Relaxed surfaces of SrPdGa3 (Cmcm)

Miller indices refer to the conventional cell with roughly a = 6.4 Å, b = 10.4 Å, c = 6.0 Å. A slab's termination, or an adsorbate's site, needn't be the most stable one. Unless it was free, the lattice is the bulk crystal's, which may come from another functional.

A (010) slab with Ga8Sr6 beyond the crystal's formula (Ga26Pd6Sr12), relaxed in r2SCAN:
44
Lattice="8.7894 0 0 0.6217 8.7674 0 0 0 27.7337" pbc="T T F"
Sr 3.417 1.141 8.659
Sr 8.036 5.435 8.659
Sr 7.857 1.004 8.88
Sr 3.596 5.571 8.88
Ga 1.332 3.288 9.473
Ga 6.037 7.671 9.466
Ga 5.727 3.288 9.8
Pd 1.643 7.671 10.259
Ga 5.512 0.95 11.238
Ga 1.312 1.243 11.217
Ga 3.383 3.249 11.24
Ga 8.07 3.327 11.24
Ga 1.352 5.332 11.217
Ga 5.941 5.625 11.238
Ga 8.076 7.539 11.213
Ga 3.999 7.804 11.213
Pd 7.81 1.031 12.353
Pd 3.643 5.545 12.353
Ga 3.406 1.128 12.838
Ga 8.047 5.448 12.838
Sr 5.727 3.288 13.687
Sr 1.643 7.671 13.726
Sr 1.332 3.288 14.008
Sr 6.037 7.671 14.047
Ga 7.736 1.064 14.896
Ga 3.717 5.511 14.896
Pd 3.332 1.161 15.381
Pd 8.121 5.414 15.381
Ga 1.041 0.948 16.516
Ga 5.63 1.242 16.496
Ga 7.765 3.155 16.521
Ga 3.688 3.421 16.521
Ga 5.823 5.334 16.496
Ga 1.622 5.627 16.516
Ga 3.694 7.632 16.494
Ga 8.381 7.71 16.494
Pd 1.332 3.288 17.474
Ga 6.037 7.671 17.934
Ga 5.727 3.288 18.268
Ga 1.643 7.671 18.261
Sr 3.285 1.188 18.853
Sr 8.168 5.388 18.853
Sr 7.725 1.051 19.075
Sr 3.728 5.524 19.075

A (010) slab with Sr2 beyond the crystal's formula (Ga12Pd4Sr6), relaxed in r2SCAN:
22
Lattice="5.9912 0 0 0 6.4311 0 0 0 26.163" pbc="T T F"
Sr 1.498 0 7.869
Sr 4.493 3.216 8.13
Ga 4.493 0 8.698
Pd 1.498 3.216 9.492
Ga 3.03 1.415 10.445
Ga 5.956 1.415 10.445
Ga 3.03 5.016 10.445
Ga 5.956 5.016 10.445
Pd 4.493 3.216 11.54
Ga 1.498 0 12.089
Sr 1.498 3.216 12.929
Sr 4.493 0 13.234
Ga 4.493 3.216 14.074
Pd 1.498 0 14.623
Ga 0.035 1.801 15.718
Ga 2.961 1.801 15.718
Ga 0.035 4.63 15.718
Ga 2.961 4.63 15.718
Pd 4.493 0 16.671
Ga 1.498 3.216 17.465
Sr 1.498 0 18.033
Sr 4.493 3.216 18.294

A (010) slab with Ga14Sr8 beyond the crystal's formula (Ga26Pd4Sr12), relaxed in r2SCAN:
42
Lattice="8.7894 0 0 0.6217 8.7674 0 0 0 27.7337" pbc="T T F"
Sr 3.541 1.258 8.652
Sr 7.912 5.317 8.652
Sr 7.838 1.021 8.936
Sr 3.615 5.554 8.936
Ga 1.332 3.288 9.522
Ga 6.037 7.671 9.491
Ga 5.727 3.288 9.882
Ga 1.363 1.119 11.188
Ga 1.301 5.457 11.188
Ga 8.172 7.48 11.188
Ga 3.903 7.863 11.188
Ga 5.525 0.935 11.286
Ga 3.385 3.264 11.282
Ga 8.068 3.312 11.282
Ga 5.928 5.641 11.286
Pd 7.862 0.978 12.317
Pd 3.591 5.598 12.317
Ga 3.41 1.135 12.87
Ga 8.043 5.44 12.87
Sr 5.727 3.288 13.702
Sr 1.643 7.671 13.774
Sr 1.332 3.288 13.96
Sr 6.037 7.671 14.032
Ga 7.732 1.056 14.864
Ga 3.721 5.519 14.864
Pd 3.28 1.214 15.416
Pd 8.173 5.361 15.416
Ga 5.617 1.257 16.447
Ga 5.836 5.318 16.447
Ga 0.99 1.073 16.546
Ga 7.861 3.096 16.546
Ga 3.592 3.479 16.546
Ga 1.674 5.503 16.546
Ga 3.696 7.647 16.452
Ga 8.379 7.695 16.452
Ga 6.037 7.671 17.852
Ga 5.727 3.288 18.243
Ga 1.643 7.671 18.211
Sr 3.304 1.171 18.798
Sr 8.149 5.405 18.798
Sr 7.601 0.933 19.081
Sr 3.852 5.642 19.081

A (010) slab with Ga4Sr2 beyond the crystal's formula (Ga28Pd8Sr10), relaxed in r2SCAN:
46
Lattice="8.7894 0 0 0.6217 8.7674 0 0 0 27.7337" pbc="T T F"
Sr 3.374 1.096 8.713
Sr 7.768 1.096 8.873
Ga 7.342 4.447 8.854
Sr 3.685 5.48 8.854
Ga 8.817 6.513 8.854
Ga 1.158 3.433 9.349
Ga 6.211 7.526 9.349
Pd 5.642 3.249 10.271
Pd 1.727 7.71 10.271
Ga 5.463 0.881 11.214
Ga 1.285 1.311 11.214
Ga 3.281 3.196 11.208
Ga 1.342 5.306 11.228
Ga 6.028 5.653 11.228
Ga 4.088 7.763 11.208
Ga 8.101 3.401 11.327
Ga 8.057 7.559 11.327
Pd 7.768 1.096 12.325
Pd 3.685 5.48 12.282
Ga 3.374 1.096 12.885
Ga 8.079 5.48 12.941
Sr 5.721 3.303 13.669
Sr 1.648 7.656 13.669
Sr 1.327 3.303 14.065
Sr 6.043 7.656 14.065
Ga 7.768 1.096 14.849
Ga 3.685 5.48 14.793
Pd 3.374 1.096 15.409
Pd 8.079 5.48 15.451
Ga 3.707 3.401 16.407
Ga 3.663 7.559 16.407
Ga 1.068 0.881 16.52
Ga 5.679 1.311 16.52
Ga 7.676 3.196 16.525
Ga 5.736 5.306 16.506
Ga 1.633 5.653 16.506
Ga 8.483 7.763 16.525
Pd 1.247 3.249 17.463
Pd 6.122 7.71 17.463
Ga 5.553 3.433 18.385
Ga 1.817 7.526 18.385
Sr 3.374 1.096 18.861
Ga 2.947 4.447 18.88
Sr 8.079 5.48 18.88
Ga 4.422 6.513 18.88
Sr 7.768 1.096 19.021

A (010) slab with Ga4Sr2 beyond the crystal's formula (Ga28Pd8Sr10), relaxed in r2SCAN:
46
Lattice="5.9912 0 0 0 12.8622 0 0 0 27.7337" pbc="T T F"
Sr 1.498 3.187 8.674
Sr 4.493 6.455 8.861
Ga 1.498 8.452 8.918
Ga 1.498 10.917 8.881
Sr 4.493 12.852 8.874
Ga 4.493 9.646 9.35
Ga 4.493 3.229 9.468
Pd 1.498 0.068 10.287
Pd 1.498 6.395 10.258
Ga 3.059 1.825 11.247
Ga 5.928 1.825 11.247
Ga 3.033 4.615 11.222
Ga 5.954 4.615 11.222
Ga 3.074 8.263 11.27
Ga 5.913 8.263 11.27
Ga 3.071 11.024 11.262
Ga 5.916 11.024 11.262
Pd 4.493 0.004 12.322
Pd 4.493 6.416 12.307
Ga 1.498 3.203 12.89
Ga 1.498 9.647 12.922
Sr 1.498 6.42 13.661
Sr 1.498 12.856 13.672
Sr 4.493 3.222 14.061
Sr 4.493 9.658 14.072
Ga 4.493 0.012 14.844
Ga 4.493 6.43 14.811
Pd 1.498 3.212 15.412
Pd 1.498 9.662 15.427
Ga 0.063 1.391 16.487
Ga 2.932 1.391 16.487
Ga 0.075 5.053 16.472
Ga 2.92 5.053 16.472
Ga 0.079 7.815 16.464
Ga 2.917 7.815 16.464
Ga 0.037 11.463 16.511
Ga 2.958 11.463 16.511
Pd 4.493 3.147 17.447
Pd 4.493 9.683 17.476
Ga 1.498 12.848 18.266
Ga 1.498 6.432 18.384
Ga 4.493 7.626 18.815
Sr 1.498 3.226 18.86
Ga 4.493 5.16 18.852
Sr 1.498 9.623 18.873
Sr 4.493 0.028 19.06

A (010) slab with Ga2Sr4 beyond the crystal's formula (Ga26Pd8Sr12), relaxed in r2SCAN:
46
Lattice="8.7894 0 0 0.6217 8.7674 0 0 0 27.7337" pbc="T T F"
Ga 5.727 3.288 7.881
Sr 3.355 1.08 8.584
Sr 8.098 5.496 8.584
Sr 7.837 1.021 8.858
Sr 3.616 5.554 8.858
Ga 1.332 3.288 9.483
Ga 6.037 7.671 9.485
Pd 5.727 3.288 10.258
Pd 1.643 7.671 10.264
Ga 5.475 0.929 11.225
Ga 1.3 1.255 11.214
Ga 3.354 3.209 11.225
Ga 8.099 3.367 11.225
Ga 1.364 5.32 11.214
Ga 5.978 5.646 11.225
Ga 8.069 7.554 11.214
Ga 4.006 7.789 11.214
Pd 7.785 1.071 12.336
Pd 3.668 5.504 12.336
Ga 3.383 1.112 12.861
Ga 8.07 5.463 12.861
Sr 5.727 3.288 13.728
Sr 1.643 7.671 13.707
Sr 1.332 3.288 14.026
Sr 6.037 7.671 14.006
Ga 7.759 1.08 14.873
Ga 3.694 5.496 14.873
Pd 3.358 1.121 15.398
Pd 8.095 5.455 15.398
Ga 1.053 0.936 16.519
Ga 5.667 1.262 16.509
Ga 7.758 3.171 16.52
Ga 3.695 3.405 16.52
Ga 5.786 5.313 16.509
Ga 1.611 5.639 16.519
Ga 3.665 7.592 16.509
Ga 8.41 7.75 16.509
Pd 1.332 3.288 17.47
Pd 6.037 7.671 17.475
Ga 5.727 3.288 18.248
Ga 1.643 7.671 18.251
Sr 3.305 1.171 18.876
Sr 8.148 5.405 18.876
Sr 7.787 1.112 19.149
Sr 3.666 5.464 19.149
Ga 6.037 7.671 19.853

A (010) slab with Ga10Sr6 beyond the crystal's formula (Ga28Pd6Sr12), relaxed in r2SCAN:
46
Lattice="8.7894 0 0 0.6217 8.7674 0 0 0 27.7337" pbc="T T F"
Ga 1.643 7.671 7.826
Sr 3.41 1.135 8.58
Sr 8.043 5.44 8.58
Sr 7.756 1.12 8.798
Sr 3.697 5.456 8.798
Ga 1.332 3.288 9.489
Ga 6.037 7.671 9.463
Ga 5.727 3.288 9.824
Pd 1.643 7.671 10.201
Ga 5.516 0.932 11.231
Ga 1.263 1.245 11.2
Ga 3.381 3.24 11.231
Ga 8.072 3.335 11.231
Ga 1.4 5.331 11.2
Ga 5.937 5.643 11.231
Ga 8.072 7.597 11.19
Ga 4.003 7.746 11.19
Pd 7.795 1.059 12.391
Pd 3.658 5.517 12.391
Ga 3.388 1.096 12.802
Ga 8.065 5.479 12.802
Sr 5.727 3.288 13.676
Sr 1.643 7.671 13.74
Sr 1.332 3.288 13.993
Sr 6.037 7.671 14.058
Ga 7.755 1.096 14.932
Ga 3.698 5.48 14.932
Pd 3.348 1.133 15.343
Pd 8.105 5.442 15.343
Ga 1.089 0.947 16.534
Ga 5.626 1.26 16.503
Ga 7.761 3.213 16.543
Ga 3.692 3.362 16.543
Ga 5.827 5.316 16.503
Ga 1.574 5.628 16.534
Ga 3.691 7.624 16.502
Ga 8.383 7.719 16.502
Pd 1.332 3.288 17.532
Ga 6.037 7.671 17.91
Ga 1.643 7.671 18.245
Ga 5.727 3.288 18.27
Sr 3.386 1.072 18.936
Sr 8.067 5.503 18.936
Sr 7.732 1.056 19.154
Sr 3.721 5.519 19.154
Ga 1.332 3.288 19.908

A (010) slab with Ga10Sr6 beyond the crystal's formula (Ga28Pd6Sr12), relaxed in r2SCAN:
46
Lattice="6.4311 0 0 0 11.9823 0 0 0 27.7337" pbc="T T F"
Ga 0 4.51 7.828
Sr 3.216 4.499 8.467
Sr 3.216 10.496 8.692
Sr 0 1.467 8.79
Sr 0 7.543 8.787
Ga 3.216 1.485 9.47
Ga 3.216 7.52 9.465
Ga 0 10.499 9.836
Pd 0 4.493 10.208
Ga 1.744 0.092 11.234
Ga 4.687 0.092 11.234
Ga 1.793 2.952 11.218
Ga 4.638 2.952 11.218
Ga 1.794 6.03 11.201
Ga 4.637 6.03 11.201
Ga 1.742 8.918 11.217
Ga 4.689 8.918 11.217
Pd 0 1.548 12.397
Pd 0 7.441 12.362
Ga 3.216 4.487 12.842
Ga 3.216 10.494 12.775
Sr 0 10.493 13.662
Sr 0 4.486 13.751
Sr 3.216 7.497 13.983
Sr 3.216 1.489 14.072
Ga 0 7.495 14.891
Ga 0 1.488 14.958
Pd 3.216 10.434 15.337
Pd 3.216 4.542 15.372
Ga 1.474 3.065 16.516
Ga 4.957 3.065 16.516
Ga 1.421 5.952 16.533
Ga 5.01 5.952 16.533
Ga 1.423 9.03 16.516
Ga 5.008 9.03 16.516
Ga 1.471 11.89 16.5
Ga 4.96 11.89 16.5
Pd 3.216 7.489 17.526
Ga 3.216 1.484 17.898
Ga 0 4.462 18.269
Ga 0 10.497 18.263
Sr 3.216 4.439 18.947
Sr 3.216 10.515 18.944
Sr 0 1.487 19.042
Sr 0 7.483 19.267
Ga 3.216 7.472 19.905
